Relaxed structures from a DFT study of Ta at the Σ3 (111)[1-10] symmetric tilt grain boundary in fcc Cu

They can include metastable forms and reference structures, such as a clean host or a free molecule. Learned potentials proposed many of the starting structures, and made any amorphous part.

A periodic cell (Cu143Ta), relaxed in r2SCAN with the first 12 atoms held:
144
Lattice="7.5851 -4.3793 0 7.5851 4.3793 0 0 0 24.7719" pbc="T T T"
Cu 5.057 -2.19 0
Cu 7.585 -2.19 0
Cu 10.113 -2.19 0
Cu 1.264 0 0
Cu 3.793 0 0
Cu 6.321 0 0
Cu 8.849 0 0
Cu 11.378 0 0
Cu 13.906 0 0
Cu 5.057 2.19 0
Cu 7.585 2.19 0
Cu 10.113 2.19 0
Cu 6.315 -2.916 2.06
Cu 8.844 -2.917 2.062
Cu 2.522 -0.726 2.062
Cu 5.052 -0.727 2.064
Cu 7.58 -0.726 2.063
Cu 10.107 -0.726 2.063
Cu 12.636 -0.727 2.063
Cu 3.787 1.463 2.06
Cu 6.315 1.463 2.063
Cu 8.844 1.463 2.06
Cu 11.373 1.463 2.064
Cu 7.58 3.653 2.062
Cu 7.573 -3.642 4.119
Cu 3.779 -1.452 4.117
Cu 6.31 -1.454 4.121
Cu 8.838 -1.456 4.118
Cu 11.367 -1.453 4.121
Cu 2.519 0.737 4.119
Cu 5.046 0.737 4.12
Cu 7.574 0.736 4.121
Cu 10.102 0.737 4.12
Cu 12.632 0.737 4.121
Cu 6.313 2.928 4.118
Cu 8.839 2.924 4.119
Cu 5.033 -2.175 6.173
Cu 7.568 -2.18 6.179
Cu 10.101 -2.18 6.178
Cu 1.25 0.009 6.168
Cu 3.779 0.011 6.179
Cu 6.306 0.009 6.185
Cu 8.835 -0.001 6.173
Cu 11.363 0.009 6.185
Cu 13.89 0.011 6.179
Cu 5.051 2.203 6.173
Cu 7.571 2.196 6.178
Cu 10.098 2.196 6.179
Cu 6.282 -2.897 8.221
Cu 8.83 -2.908 8.223
Cu 2.51 -0.719 8.223
Cu 5.03 -0.715 8.248
Cu 7.565 -0.728 8.248
Cu 10.094 -0.727 8.249
Cu 12.63 -0.713 8.248
Cu 8.83 1.449 8.222
Cu 3.792 1.483 8.222
Cu 6.309 1.475 8.249
Cu 11.351 1.476 8.248
Cu 7.566 3.66 8.223
Cu 7.534 -3.619 10.253
Cu 8.824 -1.468 10.321
Cu 3.75 -1.435 10.322
Cu 6.276 -1.439 10.305
Cu 11.374 -1.438 10.305
Cu 7.565 0.722 10.305
Cu 10.085 0.724 10.304
Cu 2.532 0.761 10.255
Cu 5.048 0.758 10.304
Cu 12.602 0.759 10.305
Cu 6.315 2.946 10.321
Cu 8.824 2.901 10.255
Cu 5.012 -2.163 12.387
Cu 7.512 -2.137 12.388
Cu 10.13 -2.135 12.387
Ta 1.235 0.017 12.387
Cu 3.815 0.039 12.384
Cu 6.291 0.016 12.386
Cu 8.82 -0.001 12.386
Cu 11.349 0.019 12.386
Cu 13.825 0.038 12.388
Cu 7.547 2.149 12.387
Cu 5.044 2.216 12.386
Cu 10.091 2.151 12.384
Cu 7.532 -3.618 14.521
Cu 8.826 -1.468 14.452
Cu 3.75 -1.435 14.451
Cu 6.277 -1.439 14.469
Cu 11.375 -1.438 14.468
Cu 7.565 0.722 14.468
Cu 10.085 0.724 14.467
Cu 2.532 0.76 14.517
Cu 5.048 0.758 14.467
Cu 12.602 0.759 14.469
Cu 6.316 2.944 14.452
Cu 8.826 2.902 14.517
Cu 8.831 -2.907 16.549
Cu 2.51 -0.719 16.548
Cu 5.03 -0.714 16.524
Cu 7.565 -0.729 16.524
Cu 10.095 -0.726 16.523
Cu 12.631 -0.713 16.524
Cu 8.829 1.448 16.549
Cu 3.793 1.483 16.549
Cu 6.308 1.475 16.523
Cu 11.351 1.476 16.524
Cu 7.566 3.659 16.549
Cu 6.282 -2.897 16.555
Cu 5.032 -2.175 18.601
Cu 7.568 -2.18 18.595
Cu 10.101 -2.179 18.594
Cu 1.249 0.009 18.604
Cu 3.778 0.012 18.592
Cu 6.305 0.009 18.588
Cu 8.834 -0.001 18.599
Cu 11.363 0.01 18.588
Cu 13.89 0.01 18.595
Cu 5.05 2.204 18.599
Cu 7.57 2.195 18.594
Cu 10.096 2.196 18.592
Cu 7.573 -3.642 20.654
Cu 3.777 -1.451 20.654
Cu 6.31 -1.453 20.652
Cu 8.838 -1.456 20.655
Cu 11.366 -1.453 20.652
Cu 2.518 0.738 20.653
Cu 5.044 0.738 20.651
Cu 7.574 0.736 20.652
Cu 10.101 0.737 20.651
Cu 12.631 0.737 20.652
Cu 6.312 2.928 20.655
Cu 8.837 2.925 20.653
Cu 6.315 -2.916 22.712
Cu 8.843 -2.916 22.71
Cu 2.521 -0.725 22.71
Cu 5.051 -0.727 22.709
Cu 7.58 -0.725 22.709
Cu 10.106 -0.725 22.709
Cu 12.635 -0.727 22.709
Cu 3.786 1.464 22.712
Cu 6.314 1.464 22.709
Cu 8.843 1.463 22.712
Cu 11.372 1.463 22.709
Cu 7.58 3.653 22.71

A periodic cell (Cu143Ta), relaxed in r2SCAN with the first 12 atoms held:
144
Lattice="7.5851 -4.3793 0 7.5851 4.3793 0 0 0 24.7719" pbc="T T T"
Cu 5.057 -2.19 0
Cu 7.585 -2.19 0
Cu 10.113 -2.19 0
Cu 1.264 0 0
Cu 3.793 0 0
Cu 6.321 0 0
Cu 8.849 0 0
Cu 11.378 0 0
Cu 13.906 0 0
Cu 5.057 2.19 0
Cu 7.585 2.19 0
Cu 10.113 2.19 0
Cu 6.315 -2.916 2.064
Cu 8.842 -2.916 2.063
Cu 2.523 -0.728 2.063
Cu 5.048 -0.725 2.06
Cu 7.579 -0.727 2.064
Cu 10.107 -0.729 2.061
Cu 12.636 -0.726 2.064
Cu 3.788 1.463 2.063
Cu 6.314 1.463 2.063
Cu 8.843 1.463 2.064
Cu 11.371 1.464 2.063
Cu 7.582 3.654 2.061
Cu 7.574 -3.641 4.123
Cu 3.781 -1.456 4.122
Cu 8.837 -1.454 4.123
Cu 11.369 -1.453 4.121
Cu 6.301 -1.448 4.115
Cu 2.518 0.736 4.113
Cu 5.047 0.738 4.122
Cu 7.574 0.736 4.124
Cu 10.103 0.727 4.115
Cu 12.631 0.736 4.124
Cu 6.318 2.931 4.115
Cu 8.839 2.923 4.121
Cu 5.036 -2.178 6.189
Cu 7.551 -2.17 6.166
Cu 10.098 -2.181 6.171
Cu 1.249 0.009 6.171
Cu 3.778 0.008 6.17
Cu 6.301 0.012 6.189
Cu 8.832 0.002 6.188
Cu 11.363 0.003 6.189
Cu 13.896 0.014 6.188
Cu 5.06 2.209 6.166
Cu 7.575 2.201 6.189
Cu 10.098 2.177 6.166
Cu 6.289 -2.899 8.249
Cu 8.803 -2.893 8.206
Cu 2.51 -0.753 8.206
Cu 7.552 -0.713 8.249
Cu 12.638 -0.712 8.249
Cu 3.803 1.487 8.206
Cu 6.316 1.48 8.247
Cu 8.832 1.453 8.249
Cu 11.357 1.454 8.247
Cu 5.028 -0.714 8.257
Cu 10.093 -0.732 8.256
Cu 7.577 3.668 8.256
Cu 7.51 -3.637 10.327
Cu 3.793 -1.492 10.32
Cu 6.297 -1.446 10.324
Cu 8.8 -1.401 10.327
Cu 11.383 -1.4 10.323
Ta 2.505 0.743 10.332
Cu 5.085 0.745 10.32
Cu 7.561 0.742 10.322
Cu 10.09 0.743 10.324
Cu 12.619 0.745 10.322
Cu 6.298 2.933 10.324
Cu 8.8 2.885 10.323
Cu 5.042 -2.18 12.402
Cu 7.568 -2.18 12.402
Cu 10.086 -2.135 12.447
Cu 1.203 -0.003 12.447
Cu 3.795 -0.002 12.448
Cu 6.305 0.008 12.402
Cu 8.822 0.031 12.404
Cu 11.351 0.032 12.402
Cu 13.865 0.008 12.404
Cu 5.019 2.198 12.401
Cu 7.544 2.196 12.402
Cu 10.087 2.218 12.401
Cu 7.553 -3.632 14.489
Cu 3.773 -1.458 14.486
Cu 6.295 -1.445 14.466
Cu 8.818 -1.441 14.489
Cu 11.365 -1.44 14.486
Cu 2.508 0.742 14.479
Cu 5.045 0.746 14.486
Cu 7.562 0.742 14.467
Cu 10.092 0.737 14.466
Cu 12.62 0.744 14.467
Cu 6.303 2.934 14.466
Cu 8.826 2.921 14.486
Cu 6.299 -2.906 16.535
Cu 8.833 -2.91 16.537
Cu 2.511 -0.722 16.535
Cu 5.037 -0.719 16.534
Cu 7.562 -0.718 16.535
Cu 10.097 -0.723 16.537
Cu 12.631 -0.717 16.535
Cu 3.777 1.47 16.535
Cu 6.309 1.474 16.534
Cu 8.832 1.463 16.535
Cu 11.359 1.463 16.534
Cu 7.57 3.66 16.537
Cu 5.039 -2.18 18.594
Cu 7.571 -2.182 18.594
Cu 10.1 -2.182 18.594
Cu 1.25 0.008 18.594
Cu 3.778 0.008 18.593
Cu 6.303 0.01 18.594
Cu 8.834 0.006 18.595
Cu 11.363 0.007 18.594
Cu 13.893 0.01 18.595
Cu 5.043 2.199 18.592
Cu 7.572 2.199 18.594
Cu 10.098 2.197 18.592
Cu 2.518 0.736 20.65
Cu 7.574 0.736 20.65
Cu 12.63 0.736 20.65
Cu 7.575 -3.644 20.653
Cu 3.78 -1.453 20.653
Cu 6.31 -1.453 20.652
Cu 8.839 -1.455 20.653
Cu 11.366 -1.454 20.653
Cu 5.045 0.737 20.653
Cu 10.102 0.735 20.654
Cu 6.31 2.926 20.654
Cu 8.839 2.926 20.653
Cu 6.314 -2.917 22.709
Cu 8.844 -2.917 22.709
Cu 2.522 -0.725 22.709
Cu 5.05 -0.726 22.709
Cu 7.58 -0.726 22.709
Cu 10.107 -0.727 22.71
Cu 12.635 -0.726 22.709
Cu 3.785 1.463 22.709
Cu 6.315 1.462 22.71
Cu 8.842 1.464 22.709
Cu 11.372 1.463 22.71
Cu 7.58 3.653 22.71

A slab (Cu143Ta), relaxed in r2SCAN with the first 12 atoms held:
144
Lattice="7.5851 -4.3793 0 7.5851 4.3793 0 0 0 35.64" pbc="T T F"
Cu 5.057 -2.19 18.85
Cu 7.586 -2.19 18.85
Cu 10.114 -2.19 18.85
Cu 1.265 0 18.85
Cu 3.793 0 18.85
Cu 6.322 0 18.85
Cu 8.85 0 18.85
Cu 11.378 0 18.85
Cu 13.907 0 18.85
Cu 5.057 2.189 18.85
Cu 7.586 2.189 18.85
Cu 10.114 2.189 18.85
Cu 1.263 0.043 6.294
Cu 7.548 2.171 6.294
Cu 10.149 2.17 6.294
Cu 5.082 -2.208 6.453
Cu 7.587 -2.156 6.453
Cu 10.109 -2.156 6.455
Cu 3.776 -0.007 6.463
Cu 6.29 -0.011 6.455
Cu 8.848 0.019 6.463
Cu 11.407 -0.012 6.453
Cu 13.918 -0.006 6.46
Cu 5.029 2.172 6.454
Ta 8.849 2.921 8.359
Cu 7.566 -3.601 8.499
Cu 3.842 -1.467 8.5
Cu 6.32 -1.459 8.523
Cu 8.848 -1.452 8.511
Cu 11.377 -1.458 8.523
Cu 5.05 0.729 8.511
Cu 7.552 0.692 8.501
Cu 10.145 0.692 8.5
Cu 12.646 0.728 8.511
Cu 2.545 0.779 8.501
Cu 6.271 2.913 8.5
Cu 6.312 -2.916 10.582
Cu 8.85 -2.924 10.572
Cu 2.54 -0.723 10.581
Cu 5.064 -0.723 10.582
Cu 7.588 -0.739 10.583
Cu 10.112 -0.739 10.582
Cu 12.635 -0.723 10.582
Cu 8.85 1.448 10.581
Cu 3.802 1.463 10.583
Cu 6.325 1.462 10.572
Cu 11.374 1.463 10.571
Cu 7.574 3.657 10.581
Cu 5.05 -2.185 12.644
Cu 7.582 -2.193 12.644
Cu 10.111 -2.191 12.644
Cu 1.261 0.001 12.645
Cu 6.321 0.004 12.644
Cu 11.371 0.004 12.644
Cu 5.058 2.195 12.644
Cu 7.584 2.193 12.645
Cu 10.11 2.192 12.645
Cu 3.797 0.008 12.654
Cu 8.845 -0.007 12.654
Cu 13.896 0.007 12.656
Cu 7.584 -3.649 14.712
Cu 3.79 -1.458 14.711
Cu 6.32 -1.458 14.714
Cu 8.848 -1.463 14.719
Cu 11.376 -1.458 14.714
Cu 2.527 0.731 14.712
Cu 5.059 0.734 14.719
Cu 7.584 0.731 14.712
Cu 10.111 0.732 14.711
Cu 12.635 0.734 14.718
Cu 6.32 2.921 14.712
Cu 8.848 2.921 14.715
Cu 6.32 -2.919 16.778
Cu 8.847 -2.92 16.78
Cu 2.526 -0.728 16.777
Cu 5.053 -0.729 16.778
Cu 7.582 -0.727 16.779
Cu 10.111 -0.727 16.778
Cu 12.641 -0.729 16.778
Cu 3.789 1.461 16.779
Cu 6.32 1.462 16.78
Cu 8.847 1.461 16.777
Cu 11.374 1.462 16.78
Cu 7.583 3.651 16.778
Cu 6.323 -2.92 20.919
Cu 8.851 -2.921 20.92
Cu 2.529 -0.731 20.921
Cu 5.058 -0.731 20.92
Cu 7.586 -0.73 20.92
Cu 10.116 -0.73 20.92
Cu 12.644 -0.731 20.919
Cu 3.794 1.459 20.92
Cu 6.323 1.459 20.92
Cu 8.851 1.46 20.921
Cu 11.379 1.459 20.92
Cu 7.588 3.648 20.921
Cu 7.588 -3.65 22.986
Cu 3.795 -1.461 22.986
Cu 6.323 -1.461 22.987
Cu 8.852 -1.461 22.984
Cu 11.381 -1.461 22.987
Cu 2.531 0.729 22.986
Cu 5.06 0.729 22.984
Cu 7.588 0.729 22.986
Cu 10.116 0.729 22.986
Cu 12.644 0.729 22.984
Cu 6.324 2.918 22.986
Cu 8.852 2.919 22.987
Cu 5.059 -2.191 25.051
Cu 7.588 -2.19 25.051
Cu 10.115 -2.19 25.051
Cu 1.266 -0.001 25.051
Cu 3.795 0 25.051
Cu 6.323 0 25.051
Cu 8.852 -0.001 25.05
Cu 11.38 0 25.051
Cu 13.908 0 25.051
Cu 5.059 2.188 25.051
Cu 7.587 2.189 25.052
Cu 10.116 2.189 25.051
Cu 6.322 -2.919 27.111
Cu 8.85 -2.919 27.111
Cu 2.529 -0.73 27.11
Cu 5.057 -0.73 27.111
Cu 7.586 -0.73 27.111
Cu 10.114 -0.729 27.11
Cu 12.642 -0.729 27.111
Cu 3.793 1.46 27.111
Cu 6.322 1.46 27.111
Cu 8.85 1.46 27.11
Cu 11.378 1.46 27.111
Cu 7.586 3.65 27.11
Cu 7.588 -3.65 29.153
Cu 3.796 -1.461 29.153
Cu 6.324 -1.461 29.153
Cu 8.852 -1.461 29.153
Cu 11.381 -1.461 29.153
Cu 2.531 0.729 29.153
Cu 5.06 0.729 29.153
Cu 7.588 0.729 29.153
Cu 10.117 0.729 29.153
Cu 12.645 0.729 29.153
Cu 6.324 2.919 29.153
Cu 8.852 2.919 29.152

A slab (Cu143Ta), relaxed in r2SCAN with the first 12 atoms held:
144
Lattice="7.5851 -4.3793 0 7.5851 4.3793 0 0 0 35.64" pbc="T T F"
Cu 5.057 -2.19 18.85
Cu 7.586 -2.19 18.85
Cu 10.114 -2.19 18.85
Cu 1.265 0 18.85
Cu 3.793 0 18.85
Cu 6.322 0 18.85
Cu 8.85 0 18.85
Cu 11.378 0 18.85
Cu 13.907 0 18.85
Cu 5.057 2.189 18.85
Cu 7.586 2.189 18.85
Cu 10.114 2.189 18.85
Cu 5.053 -2.187 6.482
Cu 7.582 -2.187 6.481
Cu 10.11 -2.187 6.482
Cu 1.261 0.002 6.482
Cu 3.789 0.002 6.482
Cu 6.318 0.002 6.482
Cu 8.846 0.002 6.482
Cu 11.374 0.002 6.482
Cu 13.903 0.003 6.482
Cu 5.053 2.192 6.482
Cu 7.582 2.192 6.482
Cu 10.11 2.192 6.482
Cu 7.581 -3.646 8.523
Cu 3.788 -1.457 8.524
Cu 6.317 -1.457 8.523
Cu 8.845 -1.457 8.524
Cu 11.373 -1.457 8.524
Cu 2.524 0.733 8.524
Cu 5.052 0.733 8.524
Cu 7.581 0.733 8.523
Cu 10.109 0.733 8.524
Cu 12.638 0.733 8.523
Cu 6.317 2.923 8.524
Cu 8.845 2.923 8.524
Cu 6.32 -2.918 10.583
Cu 8.848 -2.918 10.583
Cu 2.527 -0.729 10.583
Cu 5.056 -0.729 10.582
Cu 7.584 -0.729 10.583
Cu 10.112 -0.729 10.583
Cu 12.64 -0.728 10.583
Cu 3.792 1.461 10.583
Cu 6.32 1.461 10.583
Cu 8.848 1.461 10.583
Cu 11.377 1.461 10.583
Cu 7.584 3.651 10.583
Cu 5.055 -2.188 12.648
Cu 7.583 -2.188 12.648
Cu 10.112 -2.188 12.648
Cu 1.263 0.001 12.648
Cu 3.791 0.001 12.648
Cu 6.319 0.001 12.648
Cu 8.848 0.001 12.648
Cu 11.376 0.001 12.648
Cu 13.904 0.001 12.648
Cu 5.056 2.191 12.648
Cu 7.583 2.191 12.648
Cu 10.112 2.19 12.648
Cu 7.582 -3.648 14.714
Cu 3.79 -1.458 14.714
Cu 6.319 -1.458 14.716
Cu 8.847 -1.458 14.714
Cu 11.375 -1.458 14.714
Cu 2.526 0.732 14.714
Cu 5.054 0.731 14.714
Cu 7.583 0.732 14.714
Cu 10.111 0.732 14.716
Cu 12.639 0.731 14.714
Cu 6.319 2.921 14.716
Cu 8.847 2.921 14.714
Cu 6.319 -2.918 16.78
Cu 8.847 -2.918 16.778
Cu 2.526 -0.728 16.778
Cu 5.054 -0.728 16.78
Cu 7.583 -0.728 16.78
Cu 10.111 -0.729 16.779
Cu 12.639 -0.728 16.78
Cu 3.79 1.461 16.778
Cu 6.318 1.461 16.78
Cu 8.846 1.462 16.779
Cu 11.376 1.462 16.78
Cu 7.583 3.651 16.779
Cu 6.323 -2.919 20.921
Cu 8.85 -2.92 20.921
Cu 2.529 -0.729 20.92
Cu 5.055 -0.728 20.919
Cu 7.586 -0.731 20.921
Cu 10.114 -0.732 20.919
Cu 12.642 -0.73 20.92
Cu 3.792 1.46 20.921
Cu 6.32 1.46 20.92
Cu 8.85 1.461 20.92
Cu 11.378 1.461 20.92
Cu 7.588 3.651 20.919
Cu 7.583 -3.646 22.987
Cu 3.79 -1.461 22.987
Cu 6.314 -1.455 22.982
Cu 8.846 -1.459 22.987
Cu 11.38 -1.459 22.986
Cu 2.528 0.731 22.984
Cu 5.057 0.734 22.987
Cu 7.585 0.731 22.985
Cu 10.112 0.724 22.982
Cu 12.641 0.73 22.985
Cu 6.326 2.924 22.982
Cu 8.85 2.918 22.986
Cu 7.574 -2.182 25.048
Cu 10.114 -2.186 25.041
Cu 1.262 -0.001 25.041
Cu 3.795 -0.001 25.041
Cu 5.068 2.198 25.049
Cu 10.113 2.177 25.049
Cu 5.051 -2.187 25.055
Cu 6.317 0.005 25.055
Cu 8.847 -0.005 25.056
Cu 11.379 -0.004 25.056
Cu 13.911 0.006 25.056
Cu 7.59 2.191 25.056
Cu 6.31 -2.909 27.12
Cu 8.843 -2.915 27.1
Cu 2.528 -0.735 27.1
Cu 5.047 -0.723 27.123
Cu 7.571 -0.724 27.121
Cu 10.113 -0.74 27.121
Cu 12.655 -0.724 27.119
Cu 8.852 1.447 27.119
Cu 11.374 1.447 27.12
Cu 3.798 1.464 27.1
Cu 6.332 1.471 27.12
Cu 7.595 3.656 27.121
Cu 7.54 -3.647 29.194
Cu 3.815 -1.501 29.195
Cu 6.319 -1.458 29.192
Cu 8.825 -1.42 29.194
Cu 11.406 -1.42 29.193
Ta 2.53 0.73 29.245
Cu 5.105 0.733 29.195
Cu 7.586 0.73 29.183
Cu 10.115 0.726 29.189
Cu 12.643 0.73 29.182
Cu 6.326 2.922 29.189
Cu 8.83 2.877 29.192
